Relaxed structures from a DFT study of randomly placed Al atoms on Ca sites in Al4Ca (I4/mmm); 6.0 per 100 lattice sites, or 30% of the Ca sites

They can include metastable forms, forms that only their symmetry keeps from distorting, and reference structures, such as a clean host or a free molecule. Many lattices were held, and may come from another functional. Learned potentials proposed many of the starting structures, and made any amorphous part.

A periodic cell (172 Al and 28 Ca atoms), relaxed in PBEsol with the lattice free:
200
Lattice="-0.0626 8.4269 -11.6145 -0.093 -12.6565 -11.6198 -16.1388 -0.0249 -0.1116" pbc="T T T"
Al -16.07 -4.611 -22.767
Al -10.453 -4.747 -20.763
Al -14.221 -4.249 -20.796
Al -12.336 -2.172 -20.638
Al -3.863 -2.144 -20.593
Al -4.286 -6.267 -20.372
Al -8.124 -2.004 -20.36
Al -1.925 -4.167 -20.282
Al -6.221 -4.079 -20.346
Al -12.426 -6.463 -20.157
Al -16.162 -2.164 -20.003
Al -8.44 -4.261 -18.933
Al -12.414 -4.201 -18.85
Al -4.136 -4.095 -18.781
Al -3.886 -0.133 -18.784
Al -15.81 -4.495 -18.716
Al -10.371 -2.443 -18.694
Al -0.407 0.249 -18.671
Al -8.648 -0.001 -18.578
Al -11.87 -0.038 -18.463
Ca -2.235 -6.354 -17.655
Ca -10.316 -6.499 -17.58
Ca -6.342 -6.176 -17.529
Ca -6.262 -1.977 -17.518
Ca -14.18 2.078 -17.464
Ca -14.187 -1.96 -17.393
Ca -1.914 -2.359 -17.344
Al -13.625 -5.902 -17.145
Al -15.603 -7.814 -16.432
Al -11.631 -3.737 -16.373
Al -10.417 -1.114 -16.442
Al -4.583 -8.968 -16.268
Al -8.516 -4.058 -16.342
Al -8.22 -8.462 -16.199
Al -16.013 -4.63 -16.167
Al -4.239 -4.132 -16.191
Al -4.002 -0.076 -16.214
Al -12.651 -8.412 -16.059
Al -0.262 0.163 -16.126
Al -8.476 0.913 -16.124
Al -11.736 3.807 -15.861
Al -11.947 1.045 -15.56
Al -2.184 -8.298 -15.135
Al -4.266 -6.461 -15.043
Al -8.22 -1.808 -15.001
Al -14.463 4.213 -14.856
Al -12.046 -6.109 -14.84
Al -16.171 -2.216 -14.817
Al -4.041 2.171 -14.768
Al -14.228 -0.081 -14.666
Al -6.231 0.148 -14.726
Al -10.343 -8.587 -14.622
Al -8.168 -6.22 -14.649
Al -2.121 -4.392 -14.566
Al -13.906 -4.171 -14.649
Al -6.351 -4.118 -14.552
Al -6.119 4.29 -14.606
Al -7.853 -10.455 -14.497
Al -6.298 -8.218 -14.528
Al -4.299 -2.079 -14.465
Al -11.993 -1.952 -14.386
Al -2.144 -0.04 -14.361
Al -16.169 2.039 -14.419
Al -10.095 -4.179 -14.253
Al -14.485 -8.668 -14.163
Al -0.197 -6.484 -14.151
Al -2.144 4.301 -14.135
Al -9.967 0.206 -13.998
Al -8.45 2.365 -13.89
Al -10.414 5.111 -13.591
Al -13.783 2.077 -13.193
Al -10.092 -10.881 -13.147
Al -11.091 2.536 -13.15
Al -14.824 6.507 -13.1
Al -14.92 -10.993 -12.986
Al -5.298 -10.093 -13.038
Al -2.616 -6.651 -13.031
Al -10.231 -6.497 -12.984
Al -13.986 -6.379 -13.005
Al -2.04 -2.259 -13.009
Al -14.23 -2.148 -12.981
Al -6.602 -1.887 -12.96
Al -6.028 2.168 -12.977
Al -6.409 6.624 -12.973
Al -5.88 -6.299 -12.915
Al -9.663 -2.032 -12.782
Al -2.231 2.093 -12.818
Al -1.755 6.613 -12.841
Al -2.53 -9.409 -12.663
Al -12.947 4.551 -12.546
Al -7.38 -11.904 -12.203
Ca -12.148 -8.795 -11.775
Ca -16.166 0.063 -11.768
Al -9.239 7.349 -11.772
Ca -8.087 -8.535 -11.73
Ca -0.09 -4.451 -11.682
Ca -4.26 -4.014 -11.694
Ca -4.187 -0.144 -11.666
Ca -4.052 -12.615 -11.61
Al -0.115 -8.11 -11.568
Ca -8.119 -4.517 -11.606
Ca -12.061 -4.146 -11.645
Ca -16.178 4.076 -11.626
Ca -4.161 4.468 -11.582
Ca -12.075 -0.218 -11.549
Al -8.182 0.434 -11.521
Ca -8.142 4.258 -11.489
Al -4.324 -8.389 -10.931
Al -11.051 5.513 -10.839
Al -9.95 -11.001 -10.557
Al -1.374 -10.699 -10.633
Al -13.992 2.05 -10.563
Al -10.375 2.216 -10.557
Al -13.922 6.122 -10.635
Al -14.617 -10.312 -10.505
Al -2.35 -6.43 -10.544
Al -1.994 -2.15 -10.475
Al -6.006 -10.445 -10.435
Al -14.03 -6.569 -10.436
Al -10.259 -6.472 -10.408
Al -14.26 -2.255 -10.382
Al -6.611 -2.004 -10.399
Al -6.04 2.06 -10.42
Al -6.372 6.607 -10.414
Al -5.987 -6.372 -10.311
Al -2.25 2.185 -10.278
Al -2.012 6.393 -10.276
Al -9.761 -2.053 -10.245
Al -10.244 -8.71 -9.07
Al -1.971 -8.577 -9.115
Al -0.129 -6.438 -9.02
Al -2.083 -4.318 -9.039
Al -4.24 -2.162 -9.048
Al -2.088 -0.031 -8.954
Al -14.145 4.089 -8.966
Al -6.158 4.3 -9.012
Al -16.162 2.005 -8.883
Al -8.216 2.072 -8.928
Al -16.018 6.229 -8.874
Al -8.162 -6.445 -8.753
Al -14.154 -4.389 -8.753
Al -10.131 -4.299 -8.802
Al -12.096 -2.232 -8.799
Al -14.261 -0.073 -8.835
Al -6.085 -4.22 -8.705
Al -6.079 -0.028 -8.71
Al -10.074 0.056 -8.704
Al -2.141 4.283 -8.682
Al -8.332 6.152 -8.725
Al -12.133 -6.38 -8.555
Al -0.142 -2.281 -8.588
Al -12.187 2.012 -8.611
Al -10.257 4.126 -8.624
Al -14.043 -8.483 -8.507
Al -6.173 -8.42 -8.548
Al -4.018 -6.264 -8.506
Al -4.209 1.974 -8.523
Al -8.093 -2.062 -8.244
Al -0.278 -4.579 -7.153
Al -12.201 -0.162 -7.15
Al -16.088 4.17 -7.237
Al -3.827 -3.964 -7.114
Al -3.872 -0.435 -7.105
Al -0.267 -0.1 -7.084
Al -7.975 3.993 -7.134
Al -4.363 4.229 -7.148
Al -8.162 -4.41 -7.005
Al -12.101 -4.201 -6.962
Al -12.437 4.145 -6.979
Al -7.957 0.307 -6.917
Al -10.308 -6.191 -6.236
Ca -2.161 2.24 -6.129
Ca -14.385 -2.305 -5.974
Al -1.691 -2.317 -6.016
Al -2.465 -6.344 -5.902
Ca -5.815 -6.232 -5.871
Ca -14.352 1.861 -5.92
Ca -6.159 -2.208 -5.679
Ca -10.066 -2.059 -5.748
Al -5.519 1.288 -5.711
Ca -10.288 2.116 -5.71
Al -0.598 -4.63 -4.646
Al -3.712 -3.981 -4.577
Al -3.392 -0.566 -4.573
Al -12.218 -0.073 -4.574
Al -8.666 -4.636 -4.464
Al -0.751 0.052 -4.515
Al -8.016 0.048 -4.337
Al -0.27 -2.274 -3.417
Al -14.519 -0.095 -3.344
Al -0.264 2.409 -3.333
Al -3.22 1.723 -3.156
Al -8.187 -2.341 -3.102
Al -12.511 -2.208 -3.115
Al -5.652 0.262 -2.991
Al -12.376 2.014 -2.895
Al -10.258 -0.544 -2.8
Al -4.046 -2.155 -2.621
Al -1.243 0.748 -1.494
Ca -12.325 0.022 -0.298

A periodic cell (172 Al and 28 Ca atoms), relaxed in PBEsol with the lattice free:
200
Lattice="-12.7572 8.3531 0.1626 8.2473 8.1786 11.4219 8.4717 8.0957 -11.522" pbc="T T T"
Al -2.358 14.574 -10.06
Al 6.446 10.502 -9.956
Al -0.185 14.368 -8.668
Al -1.897 16.793 -8.555
Al 4.225 10.331 -8.53
Al -2.232 12.368 -8.539
Al 1.958 12.592 -8.485
Al 6.324 12.708 -8.518
Al 6.582 8.275 -8.444
Al -0.048 10.345 -8.411
Al 8.574 10.349 -8.337
Al -4.312 14.401 -8.346
Al 0.904 16.59 -7.959
Al 4.317 8.159 -7.038
Al 4.144 12.441 -6.965
Al -4.253 12.234 -6.872
Al 8.395 12.668 -6.918
Al -0.213 12.527 -6.805
Al -3.77 16.462 -6.789
Al -1.024 15.311 -6.06
Al -0.554 18.168 -6.11
Ca 2.086 5.948 -5.859
Ca 2.037 10.295 -5.716
Ca 6.37 10.303 -5.734
Al 4.844 14.807 -5.731
Ca -2.151 10.154 -5.64
Ca -6.325 14.419 -5.629
Al 1.957 13.731 -5.495
Al 7.522 15.138 -5.517
Al 9.783 10.653 -5.397
Al 1.513 16.438 -5.34
Al 2.167 19.14 -5.04
Al 4.17 17.211 -4.715
Al 4.179 8.043 -4.499
Al 12.335 12.059 -4.494
Al -0.007 8.047 -4.408
Al -8.426 12.199 -4.383
Al 4.188 12.409 -4.435
Al 8.187 12.667 -4.376
Al -4.281 12.222 -4.334
Al -4.224 16.567 -4.329
Al -0.35 12.557 -4.242
Al 0.069 15.016 -3.382
Al 2.038 3.91 -3.338
Al -0.02 18.024 -3.228
Al -6.463 8.077 -3.069
Al 6.257 16.434 -3.146
Al -0.011 5.834 -2.979
Al 6.353 8.002 -3.014
Al 4.161 10.175 -2.966
Al 12.689 14.432 -2.966
Al 4.124 14.596 -2.974
Al 4.226 5.9 -2.876
Al 8.427 10.331 -2.877
Al 1.984 12.163 -2.941
Al 8.501 14.849 -2.892
Al 2.137 7.776 -2.834
Al -2.163 7.935 -2.82
Al -4.263 10 -2.792
Al -0.135 10.151 -2.827
Al 6.209 12.211 -2.774
Al 10.362 12.494 -2.835
Al -4.191 14.35 -2.814
Al -2.167 16.431 -2.819
Al 2.256 16.545 -2.764
Al 8.229 18.386 -2.82
Al -8.507 10.102 -2.717
Al -6.365 12.035 -2.715
Al 3.902 18.901 -2.68
Al 1.713 20.633 -2.731
Al -2.298 11.86 -2.62
Al -1.819 14.178 -1.524
Al 2.099 9.993 -1.382
Al 6.267 10.022 -1.37
Al 1.866 14.295 -1.419
Al 6.263 14.43 -1.403
Al 2.065 2.306 -1.291
Al 10.608 14.664 -1.332
Al -2.007 18.594 -1.34
Al 2.034 5.455 -1.222
Al -2.011 5.725 -1.158
Al -6.3 14.274 -1.238
Al 6.096 18.326 -1.238
Al 1.707 18.538 -1.183
Al 10.325 18.544 -1.203
Al 2.148 22.727 -1.16
Al -6.282 9.797 -1.08
Al -1.765 2.815 -0.966
Al -6.407 6.468 -1.009
Al -2.195 9.821 -0.876
Al -4.03 7.785 -0.581
Ca 0.21 7.784 -0.287
Ca 4.166 7.846 -0.069
Ca -0.034 12.006 -0.115
Ca -4.28 12.147 -0.074
Ca 4.1 12.175 -0.097
Ca 8.399 12.279 -0.124
Ca -4.214 16.383 -0.087
Ca -8.156 12.185 -0.011
Ca 12.567 12.379 -0.023
Ca -0.162 16.345 -0.002
Ca 3.967 16.382 0.052
Ca 8.3 16.431 0.079
Ca 8.164 20.651 0.103
Ca -8.823 8.475 0.213
Ca 12.638 16.588 0.212
Ca 3.925 20.483 0.187
Ca -0.008 0.379 0.255
Ca -4.393 4.441 0.393
Al -0.428 4.568 0.801
Al 6.338 10.109 1.128
Al -2.114 14.161 1.058
Al 6.14 14.33 1.148
Al 1.974 9.955 1.181
Al 1.896 14.19 1.186
Al 10.426 14.381 1.218
Al -2.246 18.443 1.236
Al 1.945 2.757 1.297
Al 14.675 14.396 1.254
Al 6.142 18.457 1.316
Al 2.028 5.558 1.402
Al -2.252 6.894 1.353
Al -6.214 14.317 1.353
Al 1.802 18.422 1.366
Al 10.29 18.606 1.382
Al -6.347 6.946 1.568
Al -3.349 9.484 1.629
Al -6.08 9.749 1.571
Al -0.484 9.676 2.2
Al -2.088 11.867 2.332
Al 4.184 10.02 2.603
Al 4.322 5.982 2.732
Al 6.151 8.073 2.727
Al 8.41 9.834 2.719
Al 6.103 12.208 2.68
Al 10.418 12.162 2.713
Al -2.354 16.207 2.742
Al 2.377 7.899 2.818
Al -8.479 10.795 2.772
Al 1.931 12.04 2.799
Al 4.019 14.117 2.773
Al 8.262 14.249 2.758
Al 12.534 14.233 2.812
Al -0.076 6.662 2.927
Al -6.109 12.128 2.851
Al -4.019 13.871 2.877
Al -0.172 13.943 2.866
Al 1.782 16.234 2.885
Al 6.108 16.329 2.867
Al 10.367 16.422 2.89
Al 3.976 18.362 2.877
Al 1.88 20.54 2.934
Al -0.277 18.243 2.996
Al -4.254 6.495 3.059
Al 2.348 3.981 3.719
Al -2.271 8.362 3.891
Al -5.033 8.809 4.203
Al -3.807 11.151 4.17
Al 8.222 12.009 4.189
Al -0.331 11.614 4.35
Al 4.083 11.954 4.401
Al 3.955 16.195 4.402
Al -4.475 15.968 4.489
Al -0.42 15.987 4.485
Al 8.232 16.289 4.451
Al -0.246 20.412 4.499
Al 0.449 8.901 4.615
Al -7.841 12.641 4.836
Al 3.138 9.448 5.01
Al 6.36 9.929 4.993
Al 5.554 6.975 5.103
Al -5.241 13.423 5.356
Ca 1.875 14.017 5.573
Ca 6.07 14.127 5.581
Ca -2.479 18.238 5.706
Ca 1.795 18.23 5.712
Ca 2.295 6.422 5.826
Al -1.628 9.918 6.205
Al -2.765 14.78 6.265
Al 1.175 10.733 6.491
Al -3.377 12.024 6.637
Al 8.031 11.926 6.685
Al -0.759 12.804 6.842
Al 7.603 8.06 6.874
Al 3.693 11.718 6.938
Al 4.597 8.601 7.004
Al -0.468 16.113 7.023
Al 4.002 16.131 6.954
Al 5.963 12.216 8.202
Al 2.056 8.59 8.324
Al -4.547 14.042 8.333
Al 8.243 10.143 8.553
Al 3.922 14.068 8.625
Al -2.605 16.554 8.599
Al 1.59 12.543 8.655
Al -2.316 12.46 9.015
Al -0.41 14.446 9.025
Al 6.159 8.563 9.114
Al 4.157 10.356 9.131
Al -2.81 14.641 10.338

A periodic cell (172 Al and 28 Ca atoms), relaxed in PBEsol with the lattice free:
200
Lattice="8.0595 4.2778 -11.8314 -10.0468 10.4739 -5.9833 4.0689 12.5021 11.7394" pbc="T T T"
Al 0.132 12.555 -16.526
Al -1.925 12.692 -14.833
Al 0.169 14.698 -14.847
Al -2.05 14.951 -13.435
Al 2.066 10.48 -13.169
Ca -4.013 12.855 -12.058
Ca 0.052 17.072 -12.087
Ca 0.088 12.832 -12.01
Ca 4.12 8.44 -11.813
Al -1.984 15.012 -10.937
Al -1.951 10.577 -10.586
Al 1.961 10.666 -10.613
Al 2.281 14.834 -10.617
Al 6.074 6.242 -10.508
Al -2.028 17.174 -9.459
Al -1.984 12.873 -9.444
Al 1.96 8.416 -9.288
Al 0.035 14.868 -9.276
Al -3.956 14.941 -9.242
Al 2.194 21.021 -9.201
Al 0.058 19.069 -9.133
Al 5.893 4.118 -8.994
Al 3.924 6.306 -8.977
Al 4.067 10.45 -9.049
Al 5.927 12.598 -8.999
Al 8.129 6.639 -8.873
Al -5.751 12.849 -8.93
Al 1.85 12.755 -8.95
Al 4.253 14.705 -8.87
Al 2.21 16.896 -8.917
Al 5.791 8.323 -8.835
Al -2.204 8.515 -8.83
Al -0.02 10.732 -8.77
Al -3.966 10.765 -8.838
Al 7.993 9.106 -7.569
Al -0.169 16.867 -7.596
Al 0.126 8.369 -7.469
Al 0.305 21.244 -7.362
Al 7.802 11.819 -7.348
Al 3.839 12.432 -7.282
Al -3.492 13.103 -7.301
Al -0.484 13.114 -7.312
Al 4.45 16.923 -7.265
Al 3.835 4.376 -7.23
Al 3.503 8.311 -7.193
Al -7.582 12.281 -7.16
Al 3.903 21.205 -7.241
Al -4.453 8.752 -7.076
Al -3.019 16.207 -7.123
Al 2.769 23.667 -6.662
Al 5.55 10.288 -6.609
Al 1.848 10.44 -6.53
Ca 2.098 14.87 -6.267
Ca 1.999 18.745 -6.157
Ca -1.919 19.114 -6.057
Ca -1.995 6.51 -5.986
Ca 5.898 6.69 -5.967
Ca -1.829 10.413 -5.978
Ca -6.001 14.917 -5.921
Ca 5.805 14.277 -5.671
Al -2.028 14.387 -5.308
Al -5.97 10.368 -5.231
Al 2.644 6.675 -5.138
Al 0.46 8.145 -4.954
Al 0.622 12.337 -5.036
Al -0.317 16.657 -5.046
Al 7.877 9.016 -4.891
Al 3.875 9.178 -4.757
Al -4.001 12.419 -4.809
Al 0.24 21.195 -4.796
Al 0.15 24.899 -4.807
Al 3.554 12.039 -4.694
Al 7.829 12.148 -4.746
Al 4.114 16.794 -4.698
Al 4.035 20.718 -4.69
Al 3.867 4.401 -4.624
Al -7.807 12.48 -4.619
Al -3.756 16.72 -4.639
Al -3.931 8.38 -4.548
Al 7.898 16.62 -4.441
Al 0.155 14.519 -3.65
Al 0.269 10.278 -3.485
Al 0.019 18.864 -3.537
Al 0.138 5.871 -3.437
Al 10.05 12.491 -3.334
Al 1.853 16.718 -3.287
Al -1.66 8.22 -3.184
Al -1.682 12.436 -3.236
Al -6.053 16.9 -3.179
Al 4.128 22.947 -3.166
Al 5.922 8.47 -3.077
Al 3.686 14.504 -3.107
Al -1.998 21.015 -3.137
Al 5.772 12.354 -3.045
Al 7.981 14.387 -2.965
Al -3.624 14.533 -3.004
Al -7.833 14.63 -3.039
Al 6.091 20.82 -2.978
Al 0.051 23.078 -2.973
Al 2.093 8.23 -2.851
Al -5.926 8.361 -2.874
Al -3.688 10.454 -2.931
Al -5.792 12.627 -2.915
Al -1.771 16.747 -2.852
Al 3.879 18.73 -2.887
Al 8.081 18.69 -2.857
Al -3.762 18.773 -2.923
Al 2.051 20.932 -2.901
Al 0.248 2.282 -2.765
Al -3.76 6.245 -2.824
Al 5.873 16.592 -2.794
Al 4.122 6.383 -2.72
Al 8.03 10.523 -2.697
Al 2.138 4.239 -2.583
Al 1.786 12.405 -2.603
Al -1.902 4.174 -2.544
Al 3.63 10.421 -2.465
Al -2.09 23.21 -1.497
Al -1.413 10.275 -1.418
Al 10.279 14.215 -1.372
Al 5.774 14.405 -1.372
Al -1.348 14.537 -1.433
Al 1.507 14.724 -1.376
Al -5.709 14.818 -1.433
Al 1.573 18.702 -1.431
Al -5.862 18.927 -1.4
Al -1.564 18.931 -1.402
Al 2.188 23.15 -1.418
Al -5.807 10.535 -1.34
Al 5.991 18.746 -1.315
Al -1.391 6.402 -1.187
Al 5.846 10.409 -1.188
Al 1.564 6.434 -1.019
Al 1.369 10.147 -1.038
Al 5.039 7.783 -0.584
Ca -3.5 12.545 -0.253
Al -0.008 12.458 -0.199
Ca 0.036 21.287 -0.248
Ca -3.731 8.334 -0.069
Ca 8.067 16.515 -0.083
Ca 3.663 16.643 -0.115
Al 0.066 16.68 -0.051
Ca -7.731 16.773 -0.137
Ca -3.6 16.776 -0.064
Ca 3.923 20.799 -0.105
Ca -3.902 21.071 -0.139
Ca 0.152 3.841 0.039
Ca 3.539 12.415 0.134
Ca 7.882 12.483 0.055
Al -0.166 8.291 0.368
Al 2.803 8.416 0.639
Al -1.892 23.356 1.07
Al -1.556 10.415 1.211
Al 1.31 14.39 1.238
Al 5.78 14.549 1.222
Al -5.759 14.581 1.156
Al -1.496 14.802 1.182
Al 5.915 18.638 1.179
Al -1.452 18.749 1.185
Al -5.769 18.947 1.184
Al 1.497 18.899 1.17
Al 5.733 10.238 1.36
Al -1.528 6.134 1.472
Al 1.314 10.539 1.532
Al 1.247 6.306 1.723
Al -1.791 21.092 2.398
Al -1.878 12.58 2.535
Al 1.73 16.682 2.564
Al -3.984 23.075 2.612
Al 3.746 18.748 2.704
Al 3.616 14.585 2.754
Al 7.974 14.719 2.766
Al -5.745 21.016 2.842
Al 5.85 12.501 2.918
Al -3.72 14.749 2.863
Al 5.83 16.635 2.881
Al -3.67 19.016 2.853
Al 3.712 10.578 3.015
Al -1.858 16.813 3.109
Al 1.926 8.437 3.232
Al 1.597 12.498 3.256
Al -0.013 18.893 3.402
Al -0.15 14.544 3.456
Al -0.272 10.22 3.613
Al 3.658 16.667 4.434
Al -3.263 21.32 4.549
Al 3.801 12.693 4.663
Al 0.44 16.603 4.836
Al -0.846 12.477 4.943
Al -2.054 15.09 5.532
Al 1.381 13.932 5.729
Ca 5.896 14.812 5.844
Ca -5.875 22.8 5.77
Ca 1.876 10.375 6.001
Ca -1.846 18.521 6.087
Al 2.953 15.861 6.818
Al 3.724 12.848 7.233
Al 0.246 16.492 7.369
Al 1.945 12.178 9.036
Al 2.143 14.379 10.503

A periodic cell (160 Al and 40 Ca atoms), relaxed in PBEsol with the lattice free:
200
Lattice="-0.002 8.4635 -11.2538 -0.0033 -12.7041 -11.2603 -17.3892 -0.001 -0.004" pbc="T T T"
Al -15.219 -4.24 -19.675
Al -10.871 -4.24 -19.675
Al -6.524 -4.24 -19.673
Al -2.176 -4.239 -19.672
Al -13.048 -2.125 -19.731
Al -8.701 -2.125 -19.73
Al -4.354 -2.124 -19.729
Al -0.007 -2.124 -19.728
Al -17.391 -4.241 -18.157
Al -13.044 -4.241 -18.156
Al -8.697 -4.241 -18.155
Al -4.35 -4.241 -18.154
Al -17.391 -0.008 -18.155
Al -13.043 -0.007 -18.155
Al -8.696 -0.008 -18.153
Al -4.349 -0.007 -18.153
Ca -15.22 -6.356 -16.889
Ca -10.873 -6.356 -16.888
Ca -6.525 -6.356 -16.888
Ca -2.178 -6.356 -16.887
Ca -15.219 -2.123 -16.888
Ca -10.872 -2.123 -16.887
Ca -6.525 -2.123 -16.886
Ca -2.177 -2.122 -16.885
Al -13.048 -8.472 -15.623
Al -8.701 -8.472 -15.623
Al -4.353 -8.471 -15.621
Al -0.006 -8.471 -15.621
Al -13.048 -4.238 -15.622
Al -8.701 -4.238 -15.621
Al -4.353 -4.238 -15.62
Al -0.006 -4.238 -15.619
Al -13.047 -0.005 -15.621
Al -8.7 -0.004 -15.619
Al -4.353 -0.004 -15.619
Al -0.005 -0.003 -15.618
Al -15.221 -8.473 -14.105
Al -10.873 -8.473 -14.104
Al -6.527 -8.473 -14.103
Al -2.178 -8.472 -14.102
Al -15.221 -4.239 -14.104
Al -10.873 -4.239 -14.103
Al -6.526 -4.239 -14.102
Al -2.179 -4.239 -14.101
Al -15.22 -0.006 -14.102
Al -10.873 -0.006 -14.101
Al -6.526 -0.005 -14.101
Al -2.178 -0.005 -14.099
Al -15.22 4.228 -14.102
Al -10.872 4.228 -14.101
Al -6.526 4.228 -14.1
Al -2.177 4.228 -14.099
Al -17.391 -10.588 -14.05
Al -13.044 -10.589 -14.048
Al -8.697 -10.588 -14.048
Al -4.349 -10.588 -14.046
Al -13.044 -6.355 -14.047
Al -8.697 -6.355 -14.047
Al -4.349 -6.355 -14.045
Al -0.002 -6.355 -14.045
Al -13.044 -2.122 -14.046
Al -8.697 -2.122 -14.046
Al -4.349 -2.121 -14.044
Al -0.002 -2.121 -14.044
Al -13.044 2.112 -14.044
Al -8.696 2.112 -14.044
Al -4.349 2.112 -14.043
Al -0.002 2.113 -14.042
Al -15.217 -10.59 -12.53
Al -10.869 -10.589 -12.529
Al -6.522 -10.589 -12.528
Al -2.175 -10.589 -12.527
Al -15.217 -6.356 -12.529
Al -10.869 -6.356 -12.527
Al -6.523 -6.356 -12.527
Al -2.174 -6.355 -12.526
Al -15.217 -2.122 -12.528
Al -10.869 -2.122 -12.527
Al -6.522 -2.122 -12.526
Al -2.174 -2.122 -12.525
Al -15.217 2.111 -12.527
Al -10.869 2.111 -12.526
Al -6.522 2.111 -12.525
Al -2.175 2.112 -12.524
Al -15.216 6.345 -12.525
Al -10.869 6.345 -12.524
Al -6.521 6.345 -12.523
Al -2.175 6.345 -12.522
Ca -13.045 -8.471 -11.261
Ca -8.698 -8.471 -11.26
Ca -4.351 -8.47 -11.26
Ca -0.003 -8.47 -11.258
Ca -13.045 -4.237 -11.26
Ca -8.698 -4.237 -11.259
Ca -4.35 -4.237 -11.258
Ca -0.003 -4.236 -11.257
Ca -13.045 -0.004 -11.259
Ca -8.698 -0.004 -11.258
Ca -4.35 -0.004 -11.257
Ca -0.003 -0.004 -11.256
Ca -13.045 4.229 -11.257
Ca -8.697 4.23 -11.257
Ca -4.35 4.23 -11.255
Ca -0.003 4.23 -11.255
Al -15.22 -10.587 -9.996
Al -10.874 -10.586 -9.995
Al -6.526 -10.586 -9.994
Al -2.179 -10.586 -9.993
Al -15.22 -6.353 -9.995
Al -10.873 -6.353 -9.993
Al -6.526 -6.352 -9.993
Al -2.179 -6.352 -9.992
Al -15.221 -2.12 -9.993
Al -10.873 -2.119 -9.992
Al -6.526 -2.119 -9.992
Al -2.178 -2.119 -9.991
Al -15.221 2.114 -9.993
Al -10.873 2.114 -9.992
Al -6.526 2.115 -9.991
Al -2.178 2.115 -9.99
Al -15.22 6.348 -9.991
Al -10.873 6.348 -9.99
Al -6.526 6.348 -9.989
Al -2.178 6.349 -9.988
Al -13.046 -6.354 -8.476
Al -8.699 -6.354 -8.475
Al -4.352 -6.354 -8.474
Al -0.004 -6.354 -8.473
Al -13.046 -2.121 -8.474
Al -8.699 -2.121 -8.472
Al -4.351 -2.12 -8.472
Al -0.004 -2.12 -8.471
Al -13.046 2.112 -8.473
Al -8.699 2.113 -8.471
Al -4.351 2.113 -8.471
Al -0.004 2.114 -8.47
Al -13.046 6.346 -8.472
Al -8.698 6.346 -8.471
Al -4.351 6.347 -8.47
Al -0.004 6.347 -8.469
Al -15.216 -8.47 -8.42
Al -10.868 -8.469 -8.419
Al -6.522 -8.469 -8.418
Al -2.174 -8.469 -8.417
Al -15.216 -4.236 -8.419
Al -10.868 -4.236 -8.418
Al -6.521 -4.236 -8.417
Al -2.174 -4.236 -8.416
Al -15.216 -0.003 -8.418
Al -10.868 -0.003 -8.416
Al -6.521 -0.002 -8.416
Al -2.173 -0.002 -8.415
Al -15.216 4.231 -8.417
Al -10.868 4.231 -8.416
Al -6.521 4.231 -8.415
Al -2.173 4.232 -8.414
Al -17.388 -4.239 -6.901
Al -13.041 -4.238 -6.899
Al -8.694 -4.239 -6.899
Al -4.346 -4.237 -6.897
Al -17.388 -0.004 -6.899
Al -13.041 -0.004 -6.898
Al -8.693 -0.004 -6.897
Al -4.346 -0.004 -6.896
Al -17.388 4.229 -6.898
Al -13.041 4.229 -6.897
Al -8.694 4.229 -6.896
Al -4.346 4.23 -6.896
Ca -15.217 -6.353 -5.633
Ca -10.87 -6.353 -5.632
Ca -6.522 -6.353 -5.631
Ca -2.175 -6.352 -5.63
Ca -15.217 -2.12 -5.632
Ca -10.869 -2.119 -5.631
Ca -6.522 -2.119 -5.63
Ca -2.174 -2.119 -5.629
Ca -15.216 2.114 -5.631
Ca -10.869 2.114 -5.629
Ca -6.522 2.114 -5.628
Ca -2.175 2.115 -5.628
Al -13.045 -4.235 -4.365
Al -8.698 -4.234 -4.365
Al -4.35 -4.234 -4.363
Al -0.003 -4.233 -4.363
Al -13.045 -0.001 -4.364
Al -8.697 -0.001 -4.363
Al -4.35 -0.001 -4.362
Al -0.003 0 -4.362
Al -13.041 -2.118 -2.789
Al -8.694 -2.118 -2.788
Al -4.347 -2.118 -2.787
Al 0.001 -2.117 -2.787
Al -15.218 -0.002 -2.846
Al -10.87 -0.002 -2.845
Al -6.523 -0.002 -2.844
Al -2.175 -0.001 -2.843
Ca -13.042 -0.001 -0.002
Ca -8.695 0 -0.001
Ca -4.348 0 0
Ca 0 0 0
